Relaxed structures: Cmcm NiB(111) on P42/mnm SnO2(100)

2 cells of NiB(111) on 2 of SnO2(100), with [11-2] along [010]; the film is strained by +1.6% and −4.8% in the plane and +1.8% along its normal. The learned potential PET-MAD placed the film on the substrate, for up to three pairs of terminations. DFT then relaxed up to 6 Å on each side of the interface, with the rest of the substrate held and the rest of the film rigid, and the same atoms of each slab alone.

The interface (24 B, 24 Ni, 32 O and 16 Sn atoms), relaxed in r2SCAN+rVV10:
96
Lattice="0 4.7519 0 -6.4097 0 0 0 0 44.8" pbc="T T F"
O -3.206 1.725 7.008
O -0.001 1.725 7.008
Sn -4.808 2.321 8.042
Sn -1.603 2.321 8.042
O -3.205 3.425 8.901
O 0 3.425 8.901
O -4.809 0.973 9.559
O -1.604 0.973 9.559
Sn -3.206 0.005 10.444
Sn -0.001 0.005 10.444
O -4.809 3.822 11.352
O -1.604 3.822 11.352
O -3.205 1.451 11.903
O 0 1.451 11.903
Sn -4.807 2.376 12.816
Sn -1.602 2.376 12.816
O -3.205 3.3 13.739
O 0 3.3 13.739
O -4.807 0.923 14.268
O -1.602 0.923 14.268
Sn -3.205 0 15.192
Sn 0 0 15.192
O -4.807 3.828 16.115
O -1.602 3.828 16.115
O -3.205 1.452 16.644
O 0 1.452 16.644
Sn -4.807 2.376 17.568
Sn -1.602 2.376 17.568
O -3.205 3.3 18.491
O 0 3.3 18.491
O -4.807 0.923 19.02
O -1.602 0.923 19.02
Sn -3.205 0 19.944
Sn 0 0 19.944
O -4.807 3.836 20.863
O -1.603 3.844 20.89
O -3.186 1.47 21.374
O -0.02 1.466 21.379
Sn -4.807 2.36 22.281
Sn -1.604 2.387 22.332
O -6.377 3.263 23.263
O -3.239 3.256 23.276
O -4.803 0.818 23.639
O -1.605 0.869 23.747
Sn -3.193 0.005 24.701
Sn -0.004 0.007 24.681
O -1.599 3.332 25.368
O -4.934 2.248 26.047
B -1.592 3.364 26.727
B -4.851 1.13 26.806
Ni -0.335 0.318 27.285
Ni -2.95 0.352 27.412
Ni -3.512 2.749 27.417
B -1.609 1.89 27.703
Ni -6.091 2.729 27.713
B -4.825 4.399 27.766
B -2.844 1.883 29.04
B -6.069 4.298 29.053
Ni -1.645 3.535 29.204
Ni -4.794 1.149 29.266
Ni -0.942 1.106 29.61
Ni -4.164 3.489 29.67
B -2.889 0.317 29.78
B -6.118 2.703 29.796
B -4.152 0.278 31.08
B -0.961 2.653 31.064
Ni -2.906 1.879 31.267
Ni -6.117 4.262 31.251
Ni -5.439 1.84 31.663
Ni -2.234 4.216 31.663
B -0.974 1.069 31.828
B -4.179 3.445 31.828
B -2.213 1.006 33.121
B -5.417 3.382 33.121
Ni -4.159 0.235 33.285
Ni -0.954 2.611 33.285
Ni -0.287 0.193 33.698
Ni -3.492 2.569 33.698
B -5.447 1.793 33.846
B -2.243 4.169 33.846
B -0.29 1.742 35.153
B -3.495 4.117 35.153
Ni -2.224 0.958 35.262
Ni -5.429 3.334 35.262
Ni -4.77 0.938 35.663
Ni -1.565 3.314 35.663
B -0.333 0.155 35.908
B -3.538 2.531 35.908
Ni -0.292 1.709 37.325
Ni -3.497 4.085 37.325
B -1.562 0.105 37.373
B -4.767 2.481 37.373
Ni -2.838 1.694 37.62
Ni -6.043 4.07 37.62
B -4.77 0.834 37.83
B -1.565 3.21 37.83

The strained slab of Cmcm NiB(111) alone (24 B and 24 Ni atoms), relaxed in r2SCAN+rVV10:
48
Lattice="0 4.7519 0 -6.4097 0 0 0 0 24" pbc="T T F"
B -4.838 1.215 6.61
B -1.633 3.591 6.61
Ni -0.369 0.368 6.826
Ni -3.574 2.744 6.826
Ni -2.92 0.333 7.116
B -1.651 1.94 7.074
Ni -6.125 2.709 7.116
B -4.856 4.316 7.074
B -2.87 1.89 8.512
B -6.075 4.266 8.512
Ni -4.856 1.132 8.78
Ni -1.651 3.508 8.78
Ni -0.974 1.094 9.193
Ni -4.179 3.47 9.193
B -2.93 0.325 9.311
B -6.135 2.701 9.311
B -4.167 0.276 10.608
B -0.962 2.652 10.608
Ni -2.913 1.88 10.763
Ni -6.118 4.256 10.764
Ni -5.449 1.836 11.19
Ni -2.244 4.212 11.19
B -0.984 1.065 11.354
B -4.189 3.441 11.354
B -2.223 1.002 12.647
B -5.427 3.378 12.647
Ni -4.169 0.231 12.811
Ni -0.964 2.607 12.811
Ni -0.297 0.189 13.224
Ni -3.502 2.565 13.224
B -5.457 1.789 13.372
B -2.253 4.165 13.372
B -0.3 1.737 14.679
B -3.505 4.114 14.679
Ni -2.234 0.954 14.788
Ni -5.439 3.33 14.788
Ni -4.78 0.934 15.189
Ni -1.575 3.31 15.189
B -0.343 0.151 15.434
B -3.547 2.527 15.434
B -1.572 0.101 16.899
Ni -0.302 1.705 16.851
B -4.777 2.477 16.899
Ni -3.507 4.081 16.851
Ni -2.848 1.69 17.146
Ni -6.053 4.066 17.146
B -4.78 0.83 17.356
B -1.575 3.206 17.356
